Relaxed structures from a DFT study of the ligand transfer O* + Hacac → O-H* + acac*, which hands acac to a top Mo atom (originally bonded to 6 O) on bare α-MoO3(010)

They can include metastable forms and reference structures, such as a clean host or a free molecule. Learned potentials proposed many of the starting structures, and made any amorphous part.

A slab (C5H8Mo18O56), relaxed in r2SCAN+rVV10 with the first 27 atoms held:
87
Lattice="11.0355 0 0 0 11.7096 0 0 0 22.5" pbc="T T F"
O 2.753 3.767 6
O 6.432 3.767 6
O 10.111 3.767 6
O 2.753 7.671 6
O 6.432 7.671 6
O 10.111 7.671 6
O 2.753 11.574 6
O 6.432 11.574 6
O 10.111 11.574 6
Mo 2.754 3.602 7.657
Mo 6.432 3.602 7.657
Mo 10.111 3.602 7.657
Mo 2.754 7.505 7.657
Mo 6.432 7.505 7.657
Mo 10.111 7.505 7.657
Mo 2.754 11.409 7.657
Mo 6.432 11.409 7.657
Mo 10.111 11.409 7.657
O 2.754 1.868 7.876
O 6.432 1.868 7.876
O 10.111 1.868 7.876
O 2.754 5.771 7.876
O 6.432 5.771 7.876
O 10.111 5.771 7.876
O 2.754 9.674 7.876
O 6.432 9.674 7.876
O 10.111 9.674 7.876
O 0.914 3.895 8.182
O 4.593 3.895 8.183
O 8.271 3.894 8.179
O 0.914 7.798 8.183
O 4.593 7.797 8.181
O 8.271 7.797 8.181
O 0.916 11.7 8.182
O 4.593 11.702 8.184
O 8.272 11.701 8.179
O 2.754 3.892 10.04
O 6.43 3.893 10.044
O 10.11 3.893 10.047
O 2.754 7.795 10.039
O 6.429 7.795 10.047
O 10.112 7.796 10.046
O 6.434 11.7 10.036
O 10.112 11.697 10.042
O 2.755 11.699 10.053
O 0.914 2.018 10.307
O 4.593 2.011 10.313
O 8.273 2.015 10.314
O 0.915 5.916 10.309
O 4.591 5.916 10.321
O 8.271 5.917 10.311
O 0.918 9.82 10.321
O 4.591 9.819 10.307
O 8.271 9.819 10.312
Mo 0.915 0.283 10.564
Mo 4.598 0.275 10.559
Mo 8.274 0.277 10.563
Mo 0.914 4.18 10.561
Mo 4.592 4.178 10.563
Mo 8.27 4.18 10.566
Mo 0.915 8.083 10.561
Mo 4.591 8.083 10.564
Mo 8.27 8.082 10.566
O 0.907 0.144 12.226
O 4.626 0.124 12.221
O 8.264 0.131 12.223
O 0.926 4.034 12.222
O 4.588 4.025 12.225
O 8.261 4.04 12.225
O 0.927 7.93 12.223
O 4.581 7.948 12.227
O 8.268 7.94 12.226
H 2.143 9.644 13.766
H 2.466 3.998 14.242
H 3.755 10.287 14.186
H 3.783 1 14.541
C 2.733 10.153 14.532
C 2.743 0.958 14.826
C 2.092 11.448 14.867
C 2.035 2.15 15.181
H 3.822 3.367 15.185
C 2.739 3.472 15.161
O 0.837 11.373 15.224
H 0.561 0.648 15.405
H 2.727 9.504 15.41
O 0.824 2.106 15.501
H 2.393 4.079 15.997

A slab (C5H8Mo18O56), relaxed in r2SCAN+rVV10 with the first 27 atoms held:
87
Lattice="11.0355 0 0 0 11.7096 0 0 0 22.5" pbc="T T F"
O 2.753 3.767 6
O 6.432 3.767 6
O 10.111 3.767 6
O 2.753 7.671 6
O 6.432 7.671 6
O 10.111 7.671 6
O 2.753 11.574 6
O 6.432 11.574 6
O 10.111 11.574 6
Mo 2.754 3.602 7.657
Mo 6.432 3.602 7.657
Mo 10.111 3.602 7.657
Mo 2.754 7.505 7.657
Mo 6.432 7.505 7.657
Mo 10.111 7.505 7.657
Mo 2.754 11.409 7.657
Mo 6.432 11.409 7.657
Mo 10.111 11.409 7.657
O 2.754 1.868 7.876
O 6.432 1.868 7.876
O 10.111 1.868 7.876
O 2.754 5.771 7.876
O 6.432 5.771 7.876
O 10.111 5.771 7.876
O 2.754 9.674 7.876
O 6.432 9.674 7.876
O 10.111 9.674 7.876
O 0.914 3.896 8.179
O 4.594 3.894 8.18
O 8.272 3.895 8.183
O 0.914 7.799 8.183
O 4.593 7.797 8.181
O 8.271 7.797 8.182
O 0.913 11.7 8.18
O 4.593 11.701 8.178
O 8.272 11.701 8.183
O 2.755 3.893 10.045
O 6.434 3.891 10.044
O 10.111 3.891 10.038
O 2.752 7.794 10.049
O 6.434 7.793 10.043
O 10.11 7.793 10.039
O 2.755 11.694 10.04
O 6.431 11.7 10.034
O 10.109 11.697 10.045
O 0.916 2.02 10.295
O 4.592 2.015 10.316
O 8.272 2.012 10.311
O 0.914 5.915 10.31
O 4.594 5.916 10.31
O 8.273 5.913 10.317
O 0.912 9.82 10.321
O 4.594 9.817 10.31
O 8.274 9.817 10.31
Mo 0.916 0.285 10.555
Mo 4.592 0.277 10.562
Mo 8.268 0.275 10.557
Mo 0.916 4.18 10.56
Mo 4.595 4.179 10.565
Mo 8.273 4.176 10.561
Mo 0.913 8.084 10.563
Mo 4.593 8.082 10.565
Mo 8.271 8.081 10.56
O 4.606 0.126 12.221
O 8.244 0.122 12.219
O 0.922 0.154 12.217
O 0.907 4.031 12.221
O 4.601 4.041 12.225
O 8.281 4.025 12.224
O 0.895 7.929 12.224
O 4.6 7.939 12.225
O 8.274 7.938 12.223
H 10.225 9.301 13.712
H 9.934 3.335 14.273
H 8.817 10.17 14.372
H 9.212 0.859 14.634
C 9.849 9.884 14.556
C 10.264 0.66 14.774
C 10.721 11.067 14.762
O 0.955 10.799 14.935
H 1.403 0.013 15.032
C 0.151 1.737 14.978
H 0.446 3.85 15.005
O 1.376 1.519 15.11
C 10.662 3.138 15.062
H 9.901 9.232 15.43
H 10.142 3.265 16.015

A slab (C5H8Mo18O56), relaxed in r2SCAN+rVV10 with the first 27 atoms held:
87
Lattice="11.0355 0 0 0 11.7096 0 0 0 22.5" pbc="T T F"
O 2.753 3.767 6
O 6.432 3.767 6
O 10.111 3.767 6
O 2.753 7.671 6
O 6.432 7.671 6
O 10.111 7.671 6
O 2.753 11.574 6
O 6.432 11.574 6
O 10.111 11.574 6
Mo 2.754 3.602 7.657
Mo 6.432 3.602 7.657
Mo 10.111 3.602 7.657
Mo 2.754 7.505 7.657
Mo 6.432 7.505 7.657
Mo 10.111 7.505 7.657
Mo 2.754 11.409 7.657
Mo 6.432 11.409 7.657
Mo 10.111 11.409 7.657
O 2.754 1.868 7.876
O 6.432 1.868 7.876
O 10.111 1.868 7.876
O 2.754 5.771 7.876
O 6.432 5.771 7.876
O 10.111 5.771 7.876
O 2.754 9.674 7.876
O 6.432 9.674 7.876
O 10.111 9.674 7.876
O 0.915 3.893 8.184
O 4.593 3.894 8.184
O 8.271 3.893 8.181
O 0.915 7.798 8.18
O 4.593 7.797 8.181
O 8.271 7.798 8.179
O 0.915 11.701 8.183
O 4.592 11.7 8.181
O 8.272 11.702 8.18
O 2.753 3.89 10.05
O 6.434 3.892 10.045
O 10.11 3.891 10.038
O 2.754 7.796 10.042
O 6.431 7.794 10.042
O 10.111 7.795 10.04
O 6.431 11.698 10.035
O 10.11 11.699 10.043
O 2.754 11.701 10.051
O 0.911 2.012 10.318
O 4.596 2.012 10.305
O 8.269 2.016 10.32
O 0.914 5.914 10.305
O 4.593 5.912 10.32
O 8.271 5.915 10.301
O 0.914 9.822 10.314
O 4.594 9.822 10.317
O 8.269 9.819 10.31
Mo 0.913 0.273 10.567
Mo 4.594 0.275 10.563
Mo 8.271 0.276 10.558
Mo 0.914 4.179 10.56
Mo 4.595 4.175 10.565
Mo 8.274 4.181 10.559
Mo 0.914 8.084 10.562
Mo 4.593 8.083 10.564
Mo 8.271 8.084 10.561
O 0.911 0.131 12.228
O 4.604 0.143 12.226
O 8.259 0.121 12.218
O 0.903 4.043 12.224
O 4.601 4.021 12.226
O 8.282 4.049 12.224
O 0.914 7.933 12.221
O 4.592 7.936 12.224
O 8.274 7.933 12.22
H 6.354 1.512 13.866
H 1.04 2.38 14.092
H 7.115 3.071 14.281
H 9.561 2.912 14.413
C 6.937 2.053 14.616
C 9.463 1.881 14.722
C 8.206 1.325 14.869
H 1.714 0.968 14.962
C 10.624 1.095 15.02
C 0.942 1.733 14.964
O 8.064 0.085 15.258
H 9.032 11.447 15.374
O 10.518 11.605 15.362
H 6.337 2.065 15.528
H 1.072 2.366 15.847

A slab (C5H8Mo18O56), relaxed in r2SCAN+rVV10 with the first 27 atoms held:
87
Lattice="11.0355 0 0 0 11.7096 0 0 0 22.5" pbc="T T F"
O 2.753 3.767 6
O 6.432 3.767 6
O 10.111 3.767 6
O 2.753 7.671 6
O 6.432 7.671 6
O 10.111 7.671 6
O 2.753 11.574 6
O 6.432 11.574 6
O 10.111 11.574 6
Mo 2.754 3.602 7.657
Mo 6.432 3.602 7.657
Mo 10.111 3.602 7.657
Mo 2.754 7.505 7.657
Mo 6.432 7.505 7.657
Mo 10.111 7.505 7.657
Mo 2.754 11.409 7.657
Mo 6.432 11.409 7.657
Mo 10.111 11.409 7.657
O 2.754 1.868 7.876
O 6.432 1.868 7.876
O 10.111 1.868 7.876
O 2.754 5.771 7.876
O 6.432 5.771 7.876
O 10.111 5.771 7.876
O 2.754 9.674 7.876
O 6.432 9.674 7.876
O 10.111 9.674 7.876
O 4.602 -0.001 8.138
O 0.898 11.628 8.095
O 0.911 3.893 8.203
O 4.593 3.894 8.175
O 8.278 3.892 8.191
O 0.914 7.799 8.199
O 4.591 7.783 8.187
O 8.276 7.792 8.189
O 8.275 11.706 8.219
H 1.021 10.154 9.412
O 6.375 11.662 9.945
O 2.74 3.933 10.04
O 2.799 11.685 9.977
O 6.447 3.922 10.06
O 10.121 3.874 10.08
O 2.744 7.727 10.067
O 6.448 7.759 10.058
O 10.117 7.782 10.063
O 10.048 0.046 10.213
O 4.597 2.075 10.328
O 0.881 5.929 10.304
O 4.603 5.874 10.32
O 8.307 5.912 10.315
O 0.947 9.744 10.294
O 4.588 9.749 10.28
O 8.272 9.804 10.304
O 0.948 2.049 10.389
O 8.19 2.026 10.366
Mo 4.454 0.293 10.5
Mo 8.104 0.282 10.568
Mo 0.932 4.149 10.556
Mo 4.606 4.128 10.595
Mo 8.271 4.179 10.587
Mo 0.919 7.912 10.573
Mo 4.604 8.038 10.571
Mo 8.267 8.08 10.568
Mo 0.231 0.815 11.444
O 4.533 0.028 12.16
O 7.956 0.053 12.219
O 0.985 4.07 12.223
O 0.917 7.905 12.239
O 4.595 7.922 12.239
O 8.276 7.941 12.236
O 4.575 4.027 12.262
O 8.256 4.069 12.252
O 10.297 1.728 12.441
O 1.833 0.854 12.636
O 10.916 10.804 12.572
C 0.107 10.632 13.819
C 1.935 0.547 13.893
H 10.498 8.629 14.04
H 3.991 0.869 14.206
H 9.256 9.832 14.31
H 2.997 2.298 14.408
C 10.308 9.603 14.495
C 1.08 11.36 14.516
C 3.042 1.226 14.611
H 10.504 9.554 15.563
H 1.227 11.156 15.565
H 2.999 1.039 15.681

A slab (C5H8Mo18O56), relaxed in r2SCAN+rVV10 with the first 27 atoms held:
87
Lattice="11.0355 0 0 0 11.7096 0 0 0 22.5" pbc="T T F"
O 2.753 3.767 6
O 6.432 3.767 6
O 10.111 3.767 6
O 2.753 7.671 6
O 6.432 7.671 6
O 10.111 7.671 6
O 2.753 11.574 6
O 6.432 11.574 6
O 10.111 11.574 6
Mo 2.754 3.602 7.657
Mo 6.432 3.602 7.657
Mo 10.111 3.602 7.657
Mo 2.754 7.505 7.657
Mo 6.432 7.505 7.657
Mo 10.111 7.505 7.657
Mo 2.754 11.409 7.657
Mo 6.432 11.409 7.657
Mo 10.111 11.409 7.657
O 2.754 1.868 7.876
O 6.432 1.868 7.876
O 10.111 1.868 7.876
O 2.754 5.771 7.876
O 6.432 5.771 7.876
O 10.111 5.771 7.876
O 2.754 9.674 7.876
O 6.432 9.674 7.876
O 10.111 9.674 7.876
O 4.602 -0.001 8.138
O 0.898 11.628 8.095
O 0.91 3.894 8.204
O 4.594 3.894 8.175
O 8.278 3.892 8.191
O 0.914 7.799 8.199
O 4.591 7.783 8.187
O 8.276 7.792 8.189
O 8.275 11.707 8.219
H 1.02 10.154 9.411
O 6.375 11.662 9.945
O 2.741 3.933 10.038
O 2.798 11.685 9.977
O 6.447 3.922 10.06
O 10.121 3.875 10.085
O 2.744 7.727 10.067
O 6.448 7.759 10.056
O 10.117 7.782 10.062
O 10.049 0.047 10.214
O 4.596 2.075 10.328
O 0.881 5.929 10.304
O 4.603 5.874 10.319
O 8.306 5.913 10.316
O 0.947 9.743 10.293
O 4.588 9.749 10.28
O 8.273 9.806 10.303
O 8.189 2.026 10.368
O 0.948 2.05 10.388
Mo 4.454 0.293 10.501
Mo 8.104 0.282 10.569
Mo 0.933 4.149 10.557
Mo 4.606 4.128 10.594
Mo 8.271 4.18 10.59
Mo 0.92 7.911 10.573
Mo 4.604 8.038 10.57
Mo 8.267 8.081 10.567
Mo 0.231 0.818 11.443
O 4.532 0.028 12.161
O 7.957 0.051 12.22
O 0.99 4.07 12.224
O 0.917 7.904 12.239
O 4.597 7.921 12.238
O 8.276 7.944 12.234
O 4.575 4.028 12.261
O 8.252 4.072 12.255
O 10.296 1.73 12.439
O 1.835 0.866 12.635
O 10.925 10.809 12.574
C 0.118 10.638 13.821
C 1.94 0.559 13.891
H 10.487 8.64 14.026
H 3.996 0.88 14.207
H 9.267 9.856 14.336
H 3.004 2.312 14.397
C 10.319 9.61 14.498
C 1.09 11.369 14.515
C 3.046 1.242 14.607
H 10.533 9.544 15.562
H 1.239 11.165 15.565
H 3.002 1.061 15.678

A slab (C5H8Mo18O56), relaxed in r2SCAN+rVV10 with the first 27 atoms held:
87
Lattice="11.0355 0 0 0 11.7096 0 0 0 22.5" pbc="T T F"
O 2.753 3.767 6
O 6.432 3.767 6
O 10.111 3.767 6
O 2.753 7.671 6
O 6.432 7.671 6
O 10.111 7.671 6
O 2.753 11.574 6
O 6.432 11.574 6
O 10.111 11.574 6
Mo 2.754 3.602 7.657
Mo 6.432 3.602 7.657
Mo 10.111 3.602 7.657
Mo 2.754 7.505 7.657
Mo 6.432 7.505 7.657
Mo 10.111 7.505 7.657
Mo 2.754 11.409 7.657
Mo 6.432 11.409 7.657
Mo 10.111 11.409 7.657
O 2.754 1.868 7.876
O 6.432 1.868 7.876
O 10.111 1.868 7.876
O 2.754 5.771 7.876
O 6.432 5.771 7.876
O 10.111 5.771 7.876
O 2.754 9.674 7.876
O 6.432 9.674 7.876
O 10.111 9.674 7.876
O 0.914 0.017 8.078
O 0.914 3.885 8.189
O 4.59 3.891 8.175
O 8.274 3.89 8.174
O 0.914 7.781 8.182
O 4.594 7.795 8.177
O 8.27 7.795 8.177
O 4.584 11.705 8.207
O 8.281 11.705 8.207
H 0.908 1.81 9.256
O 2.777 3.91 10.034
O 6.432 3.875 10.019
O 10.088 3.91 10.036
O 2.755 7.766 10.026
O 6.432 7.795 10.04
O 10.109 7.766 10.025
O 6.433 11.689 9.97
O 0.915 2.023 10.203
O 0.914 9.813 10.188
O 2.683 11.655 10.2
O 10.181 11.657 10.199
O 4.588 2.004 10.338
O 8.276 2.005 10.338
O 4.618 5.916 10.292
O 8.246 5.914 10.288
O 4.58 9.802 10.281
O 8.285 9.802 10.284
O 0.914 5.865 10.38
Mo 4.596 4.183 10.548
Mo 8.268 4.182 10.548
Mo 0.914 8.084 10.508
Mo 8.272 8.075 10.549
Mo 4.576 0.265 10.554
Mo 8.29 0.266 10.554
Mo 0.915 4.112 10.57
Mo 4.592 8.077 10.55
Mo 0.916 0.065 11.129
O 4.777 0.056 12.199
O 8.092 0.058 12.2
O 0.916 3.909 12.226
O 4.611 4.058 12.217
O 8.251 4.061 12.217
O 4.582 7.942 12.215
O 8.281 7.934 12.213
O 0.914 8.029 12.176
O 2.228 1.203 12.301
O 10.642 1.204 12.304
O 0.917 10.793 12.478
C 2.126 1.422 13.564
C 10.747 1.425 13.565
H 4.003 2.419 13.66
H 8.885 2.448 13.668
C 0.919 1.406 14.248
C 3.394 1.754 14.27
C 9.482 1.767 14.272
H 3.963 0.829 14.4
H 8.898 0.85 14.391
H 3.198 2.202 15.241
H 9.681 2.202 15.248
H 0.92 1.617 15.307

A slab (C5H8Mo18O56), relaxed in r2SCAN+rVV10 with the first 27 atoms held:
87
Lattice="11.0355 0 0 0 11.7096 0 0 0 22.5" pbc="T T F"
O 2.753 3.767 6
O 6.432 3.767 6
O 10.111 3.767 6
O 2.753 7.671 6
O 6.432 7.671 6
O 10.111 7.671 6
O 2.753 11.574 6
O 6.432 11.574 6
O 10.111 11.574 6
Mo 2.754 3.602 7.657
Mo 6.432 3.602 7.657
Mo 10.111 3.602 7.657
Mo 2.754 7.505 7.657
Mo 6.432 7.505 7.657
Mo 10.111 7.505 7.657
Mo 2.754 11.409 7.657
Mo 6.432 11.409 7.657
Mo 10.111 11.409 7.657
O 2.754 1.868 7.876
O 6.432 1.868 7.876
O 10.111 1.868 7.876
O 2.754 5.771 7.876
O 6.432 5.771 7.876
O 10.111 5.771 7.876
O 2.754 9.674 7.876
O 6.432 9.674 7.876
O 10.111 9.674 7.876
O 0.905 11.683 8.076
O 0.912 3.892 8.214
O 4.594 3.898 8.173
O 8.276 3.896 8.188
O 0.914 7.799 8.203
O 4.595 7.79 8.181
O 8.277 7.795 8.193
O 4.596 11.706 8.18
O 8.266 11.708 8.201
O 2.744 3.877 10.011
O 6.44 3.937 10.047
O 2.75 7.807 10.009
O 6.441 7.753 10.046
O 10.141 7.856 10.041
O 6.411 11.701 9.977
O 10.067 0.005 10.102
O 10.128 3.85 10.058
O 2.743 11.708 10.051
O 0.978 1.812 10.3
O 8.232 2.049 10.334
O 4.607 2.053 10.297
O 4.564 5.898 10.297
O 8.339 5.915 10.268
O 4.614 9.795 10.3
O 8.239 9.809 10.321
O 0.978 9.93 10.292
O 0.903 5.928 10.357
Mo 4.503 0.299 10.517
Mo 8.194 0.308 10.549
Mo 0.924 4.2 10.522
Mo 4.604 8.072 10.548
Mo 8.277 8.085 10.545
Mo 0.94 8.18 10.505
Mo 4.588 4.16 10.56
Mo 8.278 4.187 10.553
Mo 0.762 0.24 10.968
O 4.585 0.119 12.178
O 8.086 0.119 12.209
O 1.002 3.978 12.181
O 4.572 4.036 12.224
O 8.244 4.092 12.223
O 4.578 7.921 12.212
O 8.272 7.902 12.209
O 0.985 7.993 12.165
O 10.662 1.457 12.284
O 10.736 10.553 12.319
O 1.891 0.221 12.435
H 1.537 0.149 13.344
C 10.519 1.355 13.553
C 10.555 10.651 13.569
H 10.606 3.454 13.9
H 10.554 8.541 13.888
H 9.009 2.738 14.04
H 9.015 9.348 14.158
C 10.68 0.161 14.257
C 10.067 2.583 14.266
C 10.096 9.436 14.301
H 10.537 0.171 15.327
H 10.186 2.475 15.342
H 10.298 9.522 15.367
